Relaxed crystal structures

Cu3SbSe4 (Pmn21), relaxed in r2SCAN:
{"group": "Pmn2_1", "cell": {"a": 7.969, "b": 6.885, "c": 6.593}, "sites": [["Cu", "2a", 0, 0.1652, 0], ["Cu", "4b", 0.2506, 0.3307, 0.5021], ["Sb", "2a", 0, 0.8343, 0.4997], ["Se", "2a", 0, 0.1864, 0.3648], ["Se", "2a", 0, 0.8313, 0.8949], ["Se", "4b", 0.2648, 0.6555, 0.3661]]}

Cu3SbSe4 (Pmn21), relaxed in r2SCANh:
{"group": "Pmn2_1", "cell": {"a": 7.952, "b": 6.889, "c": 6.583}, "sites": [["Cu", "2a", 0, 0.1618, 0], ["Cu", "4b", 0.25, 0.3301, 0.5045], ["Sb", "2a", 0, 0.8345, 0.5002], ["Se", "2a", 0, 0.1806, 0.3665], ["Se", "2a", 0, 0.8283, 0.8885], ["Se", "4b", 0.2606, 0.6573, 0.3698]]}

Cu3GeSe4 (Pmn21), relaxed in r2SCAN:
{"group": "Pmn2_1", "cell": {"a": 7.736, "b": 6.731, "c": 6.479}, "sites": [["Cu", "2a", 0, 0.161, 0], ["Cu", "4b", 0.2498, 0.3309, 0.5016], ["Ge", "2a", 0, 0.8334, 0.4976], ["Se", "2a", 0, 0.1682, 0.3676], ["Se", "2a", 0, 0.8299, 0.8706], ["Se", "4b", 0.2519, 0.6634, 0.3698]]}
